Relaxed structures from a DFT study of the aqueous equilibrium C4H6NO4⁻ ⇌ C4H5NO4²⁻ + H⁺; ligand, in any protonation state: L-aspartate

They can include metastable forms and fragments. Learned potentials proposed many of the starting structures.

A dissolved species (4 C, 5 H, 1 N and 4 O atoms, charge -2, singlet), relaxed in B3LYP-D4 in a continuum of water:
14
pbc="F F F"
N -1.296 -1.025 -0.223
C 0.098 -0.595 -0.354
C 0.4 0.765 0.304
C -0.384 1.954 -0.272
O -0.645 2.908 0.518
O -0.695 1.934 -1.496
C 1.062 -1.643 0.24
O 2.22 -1.705 -0.262
O 0.658 -2.34 1.211
H -1.915 -0.288 -0.563
H -1.52 -1.164 0.764
H 0.331 -0.515 -1.427
H 0.216 0.706 1.389
H 1.47 1.008 0.173

A dissolved species (4 C, 5 H, 1 N and 4 O atoms, charge -2, singlet), relaxed in B3LYP-D4 in a continuum of water:
14
pbc="F F F"
N -1.435 -0.503 0.391
C -0.127 0.138 0.551
C 0.611 0.171 -0.79
C 0.883 -1.206 -1.413
O 1.094 -2.184 -0.64
O 0.919 -1.272 -2.676
C -0.251 1.555 1.158
O 0.816 2.226 1.251
O -1.383 1.947 1.555
H -1.985 -0.387 1.242
H -1.306 -1.507 0.258
H 0.512 -0.411 1.273
H 0.056 0.789 -1.513
H 1.597 0.644 -0.649

A dissolved species (4 C, 5 H, 1 N and 4 O atoms, charge -2, singlet), relaxed in B3LYP-D4 in a continuum of water:
14
pbc="F F F"
N -1.387 -1.184 0.755
C -0.196 -0.349 0.588
C 0.27 -0.245 -0.888
C 1.579 0.532 -1.063
O 2.642 -0.023 -0.659
O 1.526 1.682 -1.587
C -0.452 1.065 1.15
O 0.502 1.631 1.753
O -1.584 1.582 0.938
H -1.236 -2.091 0.31
H -2.176 -0.75 0.272
H 0.622 -0.798 1.172
H 0.422 -1.273 -1.257
H -0.531 0.221 -1.483

A dissolved species with 12 outer waters (4 C, 29 H, 1 N and 16 O atoms, charge -2, singlet), relaxed in B3LYP-D4 in a continuum of water:
50
pbc="F F F"
N -1.165 -0.715 0.398
C 0.079 0.055 0.465
C -0.04 1.398 1.215
C -1.036 2.342 0.551
O -1.993 2.795 1.238
O -0.851 2.623 -0.672
C 1.204 -0.769 1.111
O 2.385 -0.542 0.72
O 0.91 -1.614 2.003
H -1.853 -0.216 -0.169
H -1.573 -0.838 1.327
H 0.391 0.266 -0.565
H -0.328 1.222 2.261
H 0.941 1.9 1.206
O 3.956 -2.808 0.629
H 3.465 -1.96 0.758
H 3.244 -3.475 0.692
O 1.414 -4.095 0.94
H 1.238 -3.287 1.478
H 1.17 -4.843 1.505
O 1.566 2.507 -2.048
H 0.739 2.468 -1.518
H 1.931 1.594 -2.03
O 0.789 -1.8 -2.996
H 0.346 -2.286 -2.248
H 1.245 -2.488 -3.504
O -0.487 -3.021 -0.933
H 0.145 -3.483 -0.345
H -0.785 -2.215 -0.408
O -4.048 4.362 0.404
H -3.305 3.772 0.696
H -4.824 3.784 0.359
O 4.669 -2.136 -2.005
H 4.466 -2.468 -1.101
H 4.052 -1.38 -2.103
O 2.684 -0.083 -1.962
H 2.595 -0.197 -0.984
H 1.988 -0.676 -2.337
O -2.498 4.418 -1.976
H -3.183 4.535 -1.285
H -1.878 3.786 -1.541
O -1.811 0.791 -2.571
H -2.55 1.27 -2.974
H -1.457 1.416 -1.903
O -2.655 1.852 3.712
H -3.271 2.515 4.056
H -2.388 2.198 2.824
O -1.321 -1.942 3.527
H -1.778 -2.713 3.159
H -0.531 -1.82 2.946

A dissolved species with 12 outer waters (4 C, 29 H, 1 N and 16 O atoms, charge -2, singlet), relaxed in B3LYP-D4 in a continuum of water:
50
pbc="F F F"
N -1.033 -0.387 1.322
C 0.175 -0.168 0.52
C 0.863 1.184 0.764
C 0.021 2.408 0.409
O 0.488 3.54 0.732
O -1.08 2.249 -0.187
C 1.195 -1.29 0.753
O 1.932 -1.614 -0.232
O 1.283 -1.821 1.889
H -1.696 0.365 1.125
H -0.816 -0.335 2.319
H -0.115 -0.221 -0.537
H 1.167 1.273 1.82
H 1.789 1.251 0.169
O 0.495 -0.856 4.318
H 0.761 -1.214 3.437
H -0.064 -1.547 4.704
O 2.889 3.791 1.975
H 2.012 3.689 1.522
H 3.013 4.747 2.058
O -2.166 0.777 -2.236
H -1.707 1.162 -1.455
H -2.055 -0.202 -2.177
O 0.164 -4.416 1.407
H 0.709 -4.566 0.601
H 0.563 -3.605 1.781
O -3.032 4.082 -0.723
H -3.462 3.67 -1.503
H -2.319 3.438 -0.483
O -1.966 -2.798 0.407
H -1.674 -1.924 0.813
H -1.285 -3.439 0.708
O 0.983 -1.504 -2.775
H 1.362 -1.484 -1.86
H 1.42 -2.254 -3.206
O 1.809 -4.353 -0.861
H 2.675 -4.757 -0.696
H 1.938 -3.4 -0.657
O -1.71 -1.949 -2.21
H -0.748 -1.877 -2.411
H -1.763 -2.307 -1.289
O -0.738 5.75 -0.396
H -1.605 5.377 -0.65
H -0.283 4.976 0.018
O -4.127 2.552 -2.847
H -3.459 1.837 -2.689
H -3.925 2.89 -3.732
O 4.514 -2.362 0.433
H 3.592 -2.106 0.196
H 5.015 -2.254 -0.389

A dissolved species with 12 outer waters (4 C, 29 H, 1 N and 16 O atoms, charge -2, singlet), relaxed in B3LYP-D4 in a continuum of water:
50
pbc="F F F"
N -1.34 -0.05 -0.423
C 0.121 -0.085 -0.553
C 0.816 1.212 -0.106
C 0.476 2.446 -0.94
O 0.838 3.567 -0.46
O -0.112 2.302 -2.043
C 0.729 -1.25 0.239
O 1.809 -1.738 -0.192
O 0.148 -1.631 1.298
H -1.694 0.757 -0.94
H -1.606 0.091 0.554
H 0.358 -0.259 -1.611
H 0.578 1.425 0.949
H 1.911 1.09 -0.161
O -0.951 4.476 -3.424
H -0.541 5.192 -2.891
H -0.64 3.66 -2.949
O -1.945 -3.501 0.984
H -1.161 -2.936 1.151
H -2.252 -3.183 0.101
O 3.12 -0.753 -2.38
H 3.69 -1.482 -2.664
H 2.628 -1.11 -1.599
O 3.072 -6.048 -0.082
H 4.003 -6.288 -0.201
H 3.095 -5.183 0.401
O 3.109 -3.656 1.245
H 2.547 -3.688 2.049
H 2.657 -2.962 0.699
O -1.576 -0.348 3.072
H -0.935 -0.74 2.439
H -2.34 -0.964 3.032
O 2.238 3.778 1.854
H 2.631 4.662 1.808
H 1.728 3.686 1.007
O -3.668 4.6 -3.113
H -2.681 4.554 -3.201
H -3.841 4.384 -2.185
O 0.454 6.009 -1.539
H -0.107 6.488 -0.912
H 0.586 5.109 -1.132
O -2.535 -2.285 -1.417
H -2.116 -1.431 -1.064
H -3.467 -2.066 -1.568
O 1.11 -3.338 3.196
H 1.358 -2.793 3.958
H 0.769 -2.696 2.523
O -3.617 -2.295 2.787
H -3.075 -2.779 2.111
H -4.377 -1.95 2.295
